Relaxed point defects in ZnMgSiO4 (Pnma)

Each is one defect in a periodic cell, named by the atoms that it adds and removes. Nearby atoms may have rearranged, and its site needn't be the most stable one. Unless it was free, the lattice is the bulk crystal's, which may come from another functional.

One O vacancy (Mg16O63Si16Zn16, charge +2), loosely relaxed in r2SCAN:
111
Lattice="0 -5.9802 -9.5501 0 5.9802 -9.5501 10.2555 -5.9802 0" pbc="T T T"
Mg 7.912 -4.523 -16.655
Zn 5.184 -2.986 -16.715
Mg 2.377 -1.783 -16.598
O 0.601 -1.474 -15.752
O 8.594 -6.165 -15.669
O 6.103 -4.505 -15.59
O 8.456 -2.799 -15.63
O 5.691 -1.486 -15.354
O 3.409 -0.262 -15.4
O 1.023 1.441 -15.393
O 3.493 -2.851 -15.316
Si 4.185 -1.509 -14.657
Mg 2.84 -4.536 -14.338
Zn 0.017 -2.973 -14.33
Zn 0.04 -0.016 -14.324
Zn 10.105 -3.023 -14.164
Mg 7.386 -1.521 -14.246
Si 6.103 -4.512 -13.966
O 6.834 -5.8 -13.27
O 4.588 -4.52 -13.286
O 6.823 -3.208 -13.267
O 9.294 -7.471 -13.248
O 1.709 -3.2 -12.965
O 4.185 -1.48 -13.044
O 1.717 0.209 -12.983
O 1.637 2.815 -12.985
O 9.703 -4.526 -12.913
Si 0.974 -4.48 -12.259
Si 0.987 1.489 -12.267
Mg 2.316 -1.478 -11.984
Zn 5.14 0.025 -11.955
Zn 5.152 -6.006 -11.937
Mg 7.943 -4.487 -11.878
Zn 5.159 -2.985 -11.943
Si 9.262 -7.461 -11.627
Si 9.272 -1.471 -11.568
O 8.537 -8.759 -10.923
O 8.539 -6.18 -10.907
O 8.554 -2.769 -10.89
O 0.531 -1.491 -10.948
O 8.531 -0.16 -10.9
O 0.521 4.542 -10.884
O 6.108 -4.492 -10.82
O 6.092 1.524 -10.837
O 0.975 -4.506 -10.616
O 3.461 -2.736 -10.647
O 5.704 -1.465 -10.593
O 3.447 -0.166 -10.605
O 0.984 1.497 -10.647
O 3.392 3.197 -10.603
O 5.603 -7.446 -10.543
O 3.329 -6.165 -10.53
Si 4.081 -7.466 -9.878
Si 4.192 -1.453 -9.928
Zn 10.214 -8.964 -9.676
Mg 2.93 -4.365 -9.688
Zn 10.031 -11.802 -9.563
Mg 7.375 -7.466 -9.554
Zn 10.201 -5.961 -9.585
Mg 2.839 1.497 -9.596
Mg 7.408 -1.505 -9.509
Zn 0.034 3.014 -9.55
Si 6.128 -4.494 -9.199
Si 6.104 1.504 -9.215
O 6.815 -9.157 -8.502
O 9.184 -7.511 -8.515
O 6.841 -5.788 -8.482
O 4.603 -4.49 -8.541
O 6.848 -3.192 -8.503
O 9.337 -1.408 -8.46
O 6.868 0.224 -8.518
O 4.592 1.488 -8.528
O 4.057 -7.478 -8.25
O 1.93 -3.348 -8.262
O 4.216 -1.481 -8.306
O 9.705 -4.473 -8.207
O 1.627 0.112 -8.193
O 1.721 2.709 -8.191
O 9.805 -10.323 -8.107
Si 0.949 1.433 -7.506
Mg 2.455 -1.467 -7.289
Zn 5.108 -5.976 -7.17
Si 0.799 -3.745 -7.205
Zn 5.166 -2.993 -7.162
Zn 5.146 0.008 -7.151
Mg 7.982 -4.47 -7.145
Si 9.21 -7.588 -6.91
Si 9.321 -1.465 -6.832
O 0.538 -2.13 -6.567
O 8.804 -6.219 -6.139
O 6.152 -4.494 -6.071
O 8.613 -2.777 -6.146
O 0.958 1.449 -5.876
O 3.432 -2.807 -5.842
O 5.662 -1.496 -5.786
O 3.403 -0.23 -5.836
Si 4.14 -1.514 -5.117
Mg 2.847 -4.52 -4.828
Zn 10.129 -5.874 -4.685
Mg 7.43 -1.49 -4.749
Si 6.123 -4.471 -4.449
O 6.864 -5.763 -3.755
O 4.598 -4.492 -3.794
O 9.272 -7.446 -3.658
O 6.819 -3.171 -3.736
O 4.119 -1.497 -3.493
O 1.637 0.189 -3.44
O 9.698 -4.434 -3.35
Mg 7.911 -4.444 -2.367
Zn 5.077 -2.99 -2.391
Mg 2.261 -1.49 -2.418

One O vacancy (Mg16O63Si16Zn16, charge +1, atomic moments summing to 0.5 μB), loosely relaxed in r2SCAN:
111
Lattice="0 -5.9802 -9.5501 0 5.9802 -9.5501 10.2555 -5.9802 0" pbc="T T T"
Zn 0.37 -0.098 -18.892
Mg 7.922 -4.511 -16.669
Zn 5.143 -2.985 -16.715
Mg 2.32 -1.657 -16.699
O 8.579 -6.174 -15.674
O 0.567 -1.509 -15.72
O 6.096 -4.494 -15.596
O 8.418 -2.778 -15.623
O 3.444 -2.815 -15.364
O 3.401 -0.228 -15.408
O 1.009 1.464 -15.378
O 5.667 -1.48 -15.348
Si 4.147 -1.496 -14.677
Mg 2.829 -4.513 -14.367
Zn 0.03 -2.964 -14.319
Zn 0.016 -0.005 -14.344
Zn 10.14 -2.999 -14.158
Mg 7.381 -1.523 -14.248
Si 6.098 -4.503 -13.974
O 6.823 -5.793 -13.276
O 4.577 -4.498 -13.309
O 6.815 -3.203 -13.264
O 9.277 -7.463 -13.241
O 4.157 -1.483 -13.059
O 1.72 -3.207 -12.991
O 1.7 0.182 -12.98
O 1.667 2.784 -12.983
O 9.703 -4.516 -12.919
Si 0.985 -4.484 -12.269
Si 0.984 1.47 -12.268
Mg 2.296 -1.501 -11.973
Zn 5.115 0.025 -11.957
Zn 5.122 -5.972 -11.936
Mg 7.947 -4.472 -11.878
Zn 5.148 -2.976 -11.946
Si 9.25 -7.457 -11.622
Si 9.289 -1.446 -11.55
O 8.486 -8.748 -10.937
O 8.546 -6.167 -10.904
O 8.564 -2.764 -10.894
O 0.508 -1.539 -10.936
O 8.572 -0.158 -10.879
O 0.558 4.48 -10.915
O 6.113 -4.479 -10.825
O 6.086 1.514 -10.836
O 5.624 -7.446 -10.56
O 3.389 -6.145 -10.586
O 1 -4.484 -10.641
O 3.47 -2.751 -10.635
O 5.704 -1.454 -10.595
O 3.435 -0.176 -10.601
O 0.982 1.47 -10.648
O 3.402 3.208 -10.61
Si 4.099 -7.453 -9.897
Si 4.193 -1.459 -9.925
Zn 10.076 -9.093 -9.704
Zn 10.238 -6.022 -9.56
Mg 2.886 -4.385 -9.641
Zn 10.239 -3.014 -9.558
Mg 2.832 1.51 -9.6
Mg 7.37 -7.448 -9.547
Mg 7.449 -1.453 -9.519
Si 6.125 -4.474 -9.204
Si 6.093 1.514 -9.214
O 6.803 -9.146 -8.509
O 9.161 -7.499 -8.509
O 6.837 -5.77 -8.487
O 4.602 -4.477 -8.543
O 6.843 -3.172 -8.511
O 6.838 0.232 -8.504
O 4.578 1.5 -8.535
O 9.288 -1.476 -8.446
O 4.093 -7.464 -8.271
O 4.218 -1.474 -8.303
O 9.704 -4.493 -8.199
O 1.949 -3.297 -8.224
O 1.634 0.111 -8.196
O 1.723 2.704 -8.194
O 9.766 -10.239 -8.073
Si 0.954 1.434 -7.508
Mg 2.447 -1.47 -7.29
Zn 5.105 -5.968 -7.176
Si 0.798 -3.738 -7.211
Zn 5.165 -2.99 -7.165
Zn 5.169 0.002 -7.163
Mg 7.979 -4.472 -7.144
Si 9.194 -7.587 -6.905
Si 9.294 -1.493 -6.826
O 0.52 -2.109 -6.534
O 8.78 -6.212 -6.136
O 6.146 -4.494 -6.067
O 8.58 -2.792 -6.12
O 0.957 1.433 -5.88
O 3.44 -2.801 -5.835
O 5.668 -1.491 -5.789
O 3.408 -0.223 -5.842
Si 4.146 -1.504 -5.122
Mg 2.838 -4.509 -4.828
Zn 10.116 -5.87 -4.693
Mg 7.428 -1.494 -4.742
Si 6.119 -4.476 -4.445
O 6.862 -5.767 -3.754
O 4.594 -4.497 -3.789
O 9.282 -7.439 -3.651
O 6.809 -3.174 -3.731
O 4.129 -1.494 -3.501
O 9.703 -4.422 -3.356
O 1.636 0.178 -3.45
Zn 5.124 -2.971 -2.392
Mg 2.281 -1.507 -2.438
Mg 7.929 -4.493 -2.34

One Zn vacancy (Mg16O64Si16Zn15, charge -1, atomic moments summing to 0.9 μB), loosely relaxed in r2SCAN:
111
Lattice="0 -5.9802 -9.5501 0 5.9802 -9.5501 10.2555 -5.9802 0" pbc="T T T"
Mg 2.286 -1.473 -16.758
Mg 7.975 -4.498 -16.666
Zn 5.139 -2.985 -16.714
O 0.53 -1.496 -15.704
O 8.547 -6.194 -15.646
O 6.112 -4.485 -15.597
O 3.444 -2.792 -15.386
O 3.451 -0.198 -15.358
O 0.976 1.498 -15.42
O 5.679 -1.499 -15.341
Si 4.16 -1.501 -14.67
Mg 2.825 -4.483 -14.38
Mg 7.439 -1.497 -14.283
Zn 0.007 -0.002 -14.333
Si 6.111 -4.487 -13.976
O 6.821 -5.786 -13.271
O 4.587 -4.485 -13.318
O 6.826 -3.191 -13.27
O 9.274 -7.472 -13.201
O 1.701 -3.173 -13.049
O 4.16 -1.505 -13.048
O 1.695 0.184 -12.982
O 1.722 2.771 -13.001
O 9.725 -4.485 -12.948
Si 1.006 -4.467 -12.286
Si 0.992 1.492 -12.276
Mg 2.288 -1.514 -11.976
Zn 5.126 -5.982 -11.938
Mg 7.978 -4.476 -11.883
Zn 5.135 -2.995 -11.929
Zn 5.158 -0.014 -11.938
Si 9.28 -7.477 -11.582
Si 9.284 -1.472 -11.595
O 8.431 -0.246 -10.984
O 0.549 4.425 -11.007
O 8.556 -8.781 -10.889
O 8.549 -6.186 -10.884
O 8.58 -2.794 -10.895
O 0.535 -1.494 -10.914
O 6.117 -4.487 -10.831
O 6.102 1.497 -10.825
O 1.059 -4.399 -10.701
O 0.989 1.503 -10.657
O 5.681 -7.487 -10.569
O 3.453 -6.192 -10.62
O 3.457 -2.798 -10.607
O 5.685 -1.493 -10.556
O 3.44 -0.206 -10.606
O 3.437 3.182 -10.605
Si 4.158 -7.484 -9.903
Si 4.16 -1.499 -9.9
Zn 10.189 -9.15 -9.596
Mg 2.772 -4.529 -9.604
Zn 0.002 -0.001 -9.553
Mg 2.828 1.487 -9.606
Mg 7.431 -7.47 -9.501
Mg 7.487 -1.454 -9.505
Zn 0.069 3.168 -9.509
Si 6.099 -4.485 -9.208
Si 6.101 1.5 -9.203
O 4.574 -4.491 -8.552
O 6.821 -9.165 -8.502
O 9.269 -7.485 -8.45
O 6.819 -5.778 -8.501
O 6.802 -3.186 -8.501
O 6.806 0.208 -8.486
O 4.577 1.503 -8.537
O 9.199 -1.583 -8.406
O 4.157 -7.48 -8.281
O 4.142 -1.497 -8.277
O 9.723 -4.489 -8.192
O 1.679 -3.188 -8.213
O 1.711 0.204 -8.222
O 1.703 2.8 -8.218
O 9.709 -10.408 -8.1
O 1.828 -5.734 -8.123
Si 0.974 -4.51 -7.512
Si 0.979 1.496 -7.525
Zn 5.102 -5.968 -7.168
Zn 5.124 -2.991 -7.179
Mg 2.28 -1.506 -7.225
Zn 5.133 -0.003 -7.168
Mg 7.97 -4.467 -7.13
Si 9.268 -7.474 -6.831
Si 9.253 -1.514 -6.821
O 0.535 -1.495 -6.16
O 8.537 -8.753 -6.106
O 8.564 -6.166 -6.125
O 6.099 -4.478 -6.059
O 8.559 -2.808 -6.058
O 0.985 1.491 -5.906
O 3.433 -2.793 -5.838
O 5.672 -1.499 -5.789
O 3.438 -0.198 -5.836
Si 4.147 -1.497 -5.131
Zn 10.252 -5.979 -4.773
Mg 2.82 -4.486 -4.823
Zn 0.003 -2.989 -4.778
Zn 0.003 2.991 -4.778
Mg 7.434 -1.5 -4.727
Si 6.098 -4.481 -4.437
O 4.58 -4.484 -3.766
O 9.283 -7.48 -3.687
O 6.808 -5.785 -3.749
O 6.814 -3.191 -3.72
O 4.147 -1.499 -3.509
O 1.712 0.213 -3.461
O 9.729 -4.485 -3.403
Zn 5.117 -3.001 -2.391
Mg 2.284 -1.484 -2.441
Mg 7.973 -4.508 -2.349

One Si vacancy (Mg16O64Si15Zn16, charge -4), loosely relaxed in r2SCAN:
111
Lattice="0 -5.9802 -9.5501 0 5.9802 -9.5501 10.2555 -5.9802 0" pbc="T T T"
Zn 0.18 0.124 -18.716
Mg 2.268 -1.435 -16.796
Mg 8.051 -4.487 -16.741
Zn 5.156 -2.98 -16.715
O 8.499 -6.217 -15.694
O 0.518 -1.548 -15.715
O 6.13 -4.484 -15.598
O 3.448 -2.801 -15.378
O 3.433 -0.209 -15.379
O 5.675 -1.493 -15.321
O 0.895 1.497 -15.243
Si 4.147 -1.496 -14.675
Mg 2.827 -4.485 -14.375
Zn 0.016 0.067 -14.378
Zn 0.017 2.925 -14.376
Zn 0.009 -2.966 -14.305
Mg 7.436 -1.491 -14.278
Si 6.126 -4.484 -13.981
O 6.832 -5.781 -13.269
O 4.599 -4.484 -13.338
O 6.832 -3.189 -13.268
O 9.286 -7.423 -13.234
O 4.146 -1.496 -13.058
O 1.706 -3.193 -13.032
O 1.758 0.193 -12.882
O 1.756 2.798 -12.881
O 9.728 -4.487 -12.808
Si 0.996 -4.486 -12.283
Si 1.013 1.495 -12.234
Zn 5.139 -5.971 -11.931
Zn 5.138 -2.997 -11.931
Mg 2.272 -1.529 -11.934
Zn 5.103 -0.013 -11.927
Mg 7.999 -4.486 -11.84
Si 9.255 -7.468 -11.591
Si 9.255 -1.505 -11.591
O 8.396 -8.698 -11.007
O 0.508 -1.508 -10.953
O 8.391 -0.277 -11.01
O 0.507 4.501 -10.951
O 8.557 -6.163 -10.864
O 8.561 -2.811 -10.863
O 6.155 -4.483 -10.821
O 6.061 1.495 -10.82
O 3.527 -6.134 -10.688
O 1.039 -4.486 -10.712
O 3.524 -2.834 -10.685
O 5.673 -7.484 -10.568
O 5.674 -1.487 -10.568
O 3.414 -0.235 -10.552
O 1.016 1.493 -10.597
O 3.414 3.226 -10.554
Si 4.141 -7.422 -9.883
Si 4.143 -1.547 -9.883
Mg 2.829 1.496 -9.564
Mg 7.447 -7.51 -9.541
Mg 7.447 -1.46 -9.54
Zn 0.083 -0.08 -9.546
Zn 0.081 3.064 -9.549
Mg 2.693 -4.486 -9.425
Si 6.124 -4.484 -9.201
Zn 0.177 -3.124 -9.17
Si 6.083 1.495 -9.194
O 9.239 -10.471 -8.68
O 1.914 -6.11 -8.556
O 1.911 -2.861 -8.556
O 6.752 -9.147 -8.501
O 6.836 -5.78 -8.496
O 4.606 -4.483 -8.547
O 6.838 -3.19 -8.495
O 6.75 0.175 -8.501
O 4.558 1.496 -8.523
O 9.231 -7.415 -8.426
O 9.231 -1.562 -8.425
O 4.25 -7.475 -8.265
O 4.248 -1.495 -8.264
O 9.722 -4.487 -8.155
O 1.719 0.21 -8.189
O 1.718 2.776 -8.189
Si 0.978 1.493 -7.498
Zn 5.098 -5.969 -7.171
Zn 5.103 -2.999 -7.172
Mg 2.269 -1.558 -7.244
Zn 5.156 -0.009 -7.164
Mg 7.967 -4.486 -7.127
Si 9.253 -7.452 -6.814
Si 9.253 -1.522 -6.814
O 0.519 -1.443 -6.166
O 8.499 -8.736 -6.143
O 8.534 -6.159 -6.083
O 6.081 -4.485 -6.053
O 8.533 -2.814 -6.082
O 0.984 1.495 -5.878
O 3.435 -2.782 -5.829
O 5.676 -1.499 -5.77
O 3.451 -0.188 -5.827
Si 4.148 -1.494 -5.125
Mg 2.703 -4.485 -4.895
Zn 0.009 -0.026 -4.755
Mg 7.437 -1.5 -4.727
Si 6.07 -4.485 -4.426
O 4.551 -4.484 -3.766
O 9.286 -7.53 -3.684
O 6.787 -5.785 -3.745
O 6.789 -3.187 -3.744
O 4.147 -1.495 -3.507
O 1.706 0.201 -3.483
O 9.72 -4.486 -3.41
Zn 5.105 -2.978 -2.376
Mg 2.271 -1.461 -2.382
Mg 7.984 -4.486 -2.276

One Si vacancy (Mg16O64Si15Zn16, charge -3, atomic moments summing to 0.8 μB), relaxed in r2SCAN:
111
Lattice="0 -5.9802 -9.5501 0 5.9802 -9.5501 10.2555 -5.9802 0" pbc="T T T"
Mg 2.271 -1.45 -16.769
Mg 8.054 -4.486 -16.736
Zn 5.152 -2.985 -16.71
O 8.504 -6.209 -15.688
O 0.524 -1.54 -15.718
O 6.131 -4.485 -15.597
O 3.445 -2.802 -15.376
O 3.436 -0.211 -15.381
O 5.675 -1.496 -15.322
O 0.919 1.494 -15.257
Si 4.148 -1.499 -14.673
Mg 2.83 -4.486 -14.375
Zn 0.023 0.075 -14.385
Zn 0.025 2.914 -14.384
Zn 0.011 -2.966 -14.313
Mg 7.442 -1.498 -14.277
Si 6.126 -4.485 -13.979
O 6.83 -5.781 -13.264
O 4.598 -4.485 -13.327
O 6.832 -3.19 -13.265
O 9.299 -7.432 -13.225
O 4.147 -1.501 -13.053
O 1.712 -3.191 -13.023
O 1.745 0.188 -12.878
O 1.743 2.802 -12.879
O 9.719 -4.486 -12.819
Si 0.998 -4.486 -12.291
Si 1.002 1.495 -12.24
Zn 5.124 -5.971 -11.931
Mg 7.991 -4.486 -11.851
Zn 5.125 -2.999 -11.935
Mg 2.273 -1.516 -11.943
Zn 5.111 -0.004 -11.941
Si 9.265 -7.475 -11.588
Si 9.266 -1.496 -11.585
O 8.425 -8.713 -10.982
O 8.426 -0.258 -10.981
O 8.569 -6.167 -10.864
O 8.569 -2.805 -10.863
O 0.515 -1.537 -10.916
O 0.515 4.527 -10.909
O 6.131 -4.484 -10.822
O 6.068 1.495 -10.821
O 1.043 -4.486 -10.709
O 5.682 -7.478 -10.576
O 3.491 -6.162 -10.637
O 3.492 -2.808 -10.638
O 5.685 -1.493 -10.577
O 3.431 -0.216 -10.567
O 1.006 1.494 -10.601
O 3.43 3.207 -10.567
Si 4.165 -7.455 -9.89
Si 4.167 -1.515 -9.892
Mg 2.828 1.495 -9.57
Mg 7.448 -7.507 -9.532
Mg 2.729 -4.485 -9.464
Mg 7.45 -1.464 -9.531
Zn 0.044 -0.046 -9.549
Zn 0.038 3.027 -9.547
Zn 0.133 -5.886 -9.29
Zn 0.127 -3.087 -9.296
Si 6.117 -4.485 -9.2
Si 6.086 1.496 -9.196
O 9.306 -10.465 -8.643
O 6.754 -9.145 -8.501
O 1.852 -6.018 -8.489
O 6.831 -5.782 -8.5
O 4.599 -4.484 -8.537
O 6.832 -3.188 -8.5
O 1.849 -2.945 -8.503
O 6.755 0.175 -8.503
O 4.562 1.495 -8.523
O 9.244 -7.431 -8.43
O 9.245 -1.542 -8.43
O 4.207 -7.475 -8.27
O 4.206 -1.497 -8.271
O 9.721 -4.489 -8.155
O 1.714 0.203 -8.195
O 1.714 2.783 -8.195
Si 0.983 1.493 -7.501
Zn 5.105 -5.975 -7.165
Zn 5.108 -2.996 -7.166
Mg 2.27 -1.545 -7.219
Zn 5.154 -0.006 -7.16
Mg 7.966 -4.486 -7.12
Si 9.257 -7.462 -6.815
Si 9.258 -1.51 -6.815
O 0.523 -1.452 -6.168
O 8.505 -8.743 -6.138
O 8.539 -6.166 -6.092
O 6.092 -4.485 -6.058
O 8.539 -2.806 -6.092
O 0.988 1.493 -5.881
O 3.437 -2.781 -5.832
O 5.675 -1.496 -5.772
O 3.447 -0.19 -5.827
Si 4.148 -1.493 -5.122
Mg 2.714 -4.486 -4.893
Zn 0.009 -0.027 -4.762
Mg 7.442 -1.494 -4.727
Si 6.081 -4.485 -4.432
O 4.558 -4.485 -3.779
O 9.299 -7.522 -3.673
O 6.798 -5.783 -3.741
O 6.798 -3.188 -3.74
O 4.147 -1.49 -3.502
O 1.711 0.198 -3.472
O 9.724 -4.486 -3.411
Zn 5.11 -2.988 -2.39
Mg 2.272 -1.475 -2.391
Mg 7.978 -4.485 -2.294

One interstitial O atom (Mg16O65Si16Zn16, charge -2), loosely relaxed in r2SCAN:
113
Lattice="0 -5.9802 -9.5501 0 5.9802 -9.5501 10.2555 -5.9802 0" pbc="T T T"
Mg 2.281 -1.511 -16.801
Mg 7.957 -4.508 -16.659
Zn 5.145 -2.951 -16.626
O 0.438 -1.562 -15.964
O 8.498 -6.182 -15.699
O 6.14 -4.528 -15.598
O 3.487 -2.915 -15.473
O 3.492 -0.087 -15.484
O 1 1.47 -15.422
O 5.538 -1.503 -15.273
Si 3.767 -1.498 -14.595
Mg 2.881 -4.535 -14.344
Zn 10.181 -3.021 -14.32
Zn 0.545 -2.82 -14.299
Mg 7.306 -1.504 -14.297
Zn 0.488 -0.18 -14.32
O 2.064 -1.483 -14.141
Si 6.146 -4.526 -13.98
O 9.426 -7.481 -13.25
O 6.859 -5.824 -13.265
O 4.627 -4.542 -13.317
O 6.865 -3.239 -13.277
O 4.271 -1.501 -12.996
O 9.755 -4.51 -12.939
O 1.935 -3.468 -12.783
O 1.93 0.476 -12.778
Si 0.987 -4.633 -12.231
Si 0.981 1.639 -12.232
Mg 2.339 -1.484 -12.105
Zn 5.119 -3.007 -11.951
Zn 5.154 -6.003 -11.945
Mg 7.991 -4.506 -11.923
Zn 5.131 -0.002 -11.946
Si 9.346 -7.479 -11.629
Si 9.236 -1.498 -11.602
O 8.598 -8.759 -10.912
O 8.604 -6.195 -10.911
O 8.515 -2.798 -10.908
O 0.603 -1.503 -10.943
O 8.521 -0.194 -10.91
O 0.492 4.479 -10.906
O 6.108 -4.515 -10.832
O 6.114 1.508 -10.825
O 5.675 -7.483 -10.566
O 3.425 -6.193 -10.622
O 0.931 -4.586 -10.603
O 3.454 -2.818 -10.551
O 5.665 -1.498 -10.553
O 3.442 -0.197 -10.551
O 0.925 1.588 -10.604
O 3.43 3.182 -10.627
Si 4.146 -7.485 -9.907
Si 4.148 -1.505 -9.88
Mg 2.831 -4.508 -9.583
Zn 0.033 -3 -9.56
Zn 0.029 0.005 -9.561
Mg 2.831 1.5 -9.587
Mg 7.448 -7.483 -9.528
Zn 10.194 -2.97 -9.506
Mg 7.377 -1.501 -9.536
Zn 10.187 -0.026 -9.508
Si 6.09 -4.517 -9.207
Si 6.097 1.51 -9.199
O 6.831 -9.161 -8.502
O 6.835 -5.8 -8.508
O 4.582 -4.523 -8.536
O 6.798 -3.207 -8.528
O 9.142 -1.494 -8.507
O 6.811 0.205 -8.515
O 4.585 1.506 -8.534
O 9.285 -7.479 -8.45
O 4.125 -7.488 -8.304
O 4.153 -1.504 -8.251
O 1.687 -5.787 -8.227
O 1.697 -3.2 -8.196
O 1.68 0.182 -8.196
O 1.716 2.762 -8.237
O 9.711 -10.455 -8.149
O 9.713 -4.483 -8.141
Si 0.982 -4.505 -7.497
Si 0.987 1.5 -7.496
Zn 5.136 -3.011 -7.165
Mg 2.285 -1.506 -7.181
Zn 5.126 0.008 -7.162
Zn 5.144 -6.036 -7.082
Mg 7.946 -4.471 -7.117
Si 9.144 -1.507 -6.867
Si 9.261 -7.479 -6.822
O 8.398 -2.766 -6.18
O 0.516 -1.508 -6.152
O 8.523 -8.768 -6.128
O 8.538 -6.18 -6.13
O 6.132 -4.463 -6.049
O 1.009 1.493 -5.87
O 3.428 -2.795 -5.82
O 5.665 -1.498 -5.781
O 3.421 -0.219 -5.822
Si 4.153 -1.505 -5.117
Zn 10.175 -5.951 -4.769
Mg 2.876 -4.464 -4.793
Mg 7.493 -1.503 -4.767
Si 6.143 -4.462 -4.432
O 4.626 -4.453 -3.762
O 9.203 -7.478 -3.672
O 6.869 -5.746 -3.729
O 6.853 -3.164 -3.714
O 4.155 -1.504 -3.496
O 9.762 -4.46 -3.387
O 1.596 -3.027 -3.443
O 1.601 0.033 -3.44
Mg 7.992 -4.469 -2.374
Zn 5.152 -2.991 -2.392
Mg 2.283 -1.501 -2.399

One interstitial O atom (Mg16O65Si16Zn16, charge -1, atomic moments summing to 0.9 μB), loosely relaxed in r2SCAN:
113
Lattice="0 -5.9802 -9.5501 0 5.9802 -9.5501 10.2555 -5.9802 0" pbc="T T T"
Mg 2.286 -1.499 -16.775
Mg 7.954 -4.501 -16.659
Zn 5.145 -2.971 -16.656
O 0.459 -1.5 -15.86
O 8.498 -6.187 -15.676
O 6.128 -4.523 -15.596
O 3.491 -2.898 -15.435
O 3.503 -0.102 -15.442
O 0.991 1.48 -15.429
O 5.58 -1.507 -15.306
Si 3.934 -1.499 -14.608
Mg 2.864 -4.545 -14.344
Zn 10.203 -3.001 -14.329
Zn 0.291 -2.888 -14.32
Mg 7.341 -1.503 -14.292
Zn 0.228 -0.084 -14.331
O 2.181 -1.504 -14.133
Si 6.132 -4.521 -13.977
O 6.845 -5.819 -13.263
O 4.615 -4.527 -13.305
O 6.867 -3.237 -13.279
O 9.39 -7.485 -13.238
O 9.734 -4.507 -12.958
O 4.332 -1.502 -12.995
O 1.836 -3.389 -12.884
O 1.828 0.375 -12.894
Si 0.973 -4.604 -12.255
Si 0.973 1.592 -12.259
Mg 2.351 -1.504 -12.06
Zn 5.142 -6.002 -11.939
Mg 7.978 -4.506 -11.914
Zn 5.167 -3.002 -11.931
Zn 5.17 -0.003 -11.933
Si 9.332 -7.483 -11.61
Si 9.248 -1.501 -11.597
O 8.596 -8.769 -10.904
O 8.598 -6.194 -10.906
O 8.533 -2.803 -10.901
O 0.594 -1.503 -10.943
O 8.533 -0.2 -10.901
O 0.508 4.479 -10.909
O 6.118 -4.508 -10.824
O 6.119 1.502 -10.821
O 5.673 -7.485 -10.56
O 3.43 -6.19 -10.613
O 0.95 -4.557 -10.632
O 3.444 -2.807 -10.578
O 3.443 -0.197 -10.578
O 0.95 1.551 -10.636
O 3.43 3.183 -10.614
O 5.674 -1.501 -10.533
Si 4.147 -7.484 -9.897
Si 4.146 -1.501 -9.888
Mg 2.837 -4.5 -9.591
Zn 0.027 -3 -9.557
Zn 0.028 -0.002 -9.556
Mg 2.836 1.496 -9.589
Mg 7.44 -7.483 -9.521
Zn 10.21 -2.98 -9.525
Mg 7.395 -1.501 -9.517
Zn 10.209 -0.019 -9.523
Si 6.102 -4.508 -9.199
Si 6.103 1.504 -9.196
O 6.831 -9.165 -8.496
O 9.283 -7.48 -8.451
O 6.832 -5.8 -8.499
O 4.587 -4.511 -8.536
O 6.816 -3.206 -8.508
O 9.18 -1.498 -8.479
O 6.818 0.203 -8.503
O 4.588 1.505 -8.532
O 4.135 -7.484 -8.286
O 4.142 -1.503 -8.261
O 9.711 -10.469 -8.158
O 1.696 -5.785 -8.221
O 9.712 -4.491 -8.158
O 1.693 -3.196 -8.209
O 1.693 0.197 -8.205
O 1.695 2.785 -8.223
Si 0.982 -4.499 -7.506
Si 0.981 1.501 -7.503
Zn 5.126 -3.009 -7.168
Mg 2.29 -1.501 -7.194
Zn 5.129 -0.002 -7.164
Zn 5.154 -6.018 -7.107
Mg 7.953 -4.476 -7.111
Si 9.264 -7.479 -6.826
Si 9.173 -1.501 -6.849
O 0.524 -1.497 -6.157
O 8.541 -8.774 -6.126
O 8.539 -6.185 -6.127
O 8.479 -2.785 -6.136
O 6.128 -4.462 -6.047
O 0.993 1.503 -5.877
O 3.424 -2.792 -5.827
O 5.666 -1.506 -5.787
O 3.426 -0.215 -5.825
Si 4.151 -1.505 -5.12
Zn 10.191 -5.97 -4.778
Mg 2.861 -4.448 -4.8
Mg 7.457 -1.507 -4.75
Si 6.13 -4.465 -4.429
O 4.613 -4.458 -3.757
O 9.227 -7.483 -3.667
O 6.866 -5.749 -3.73
O 6.844 -3.17 -3.711
O 4.15 -1.505 -3.499
O 9.737 -4.476 -3.404
O 1.631 -3.082 -3.441
O 1.629 0.072 -3.44
Mg 7.98 -4.476 -2.365
Zn 5.141 -2.99 -2.387
Mg 2.288 -1.505 -2.405
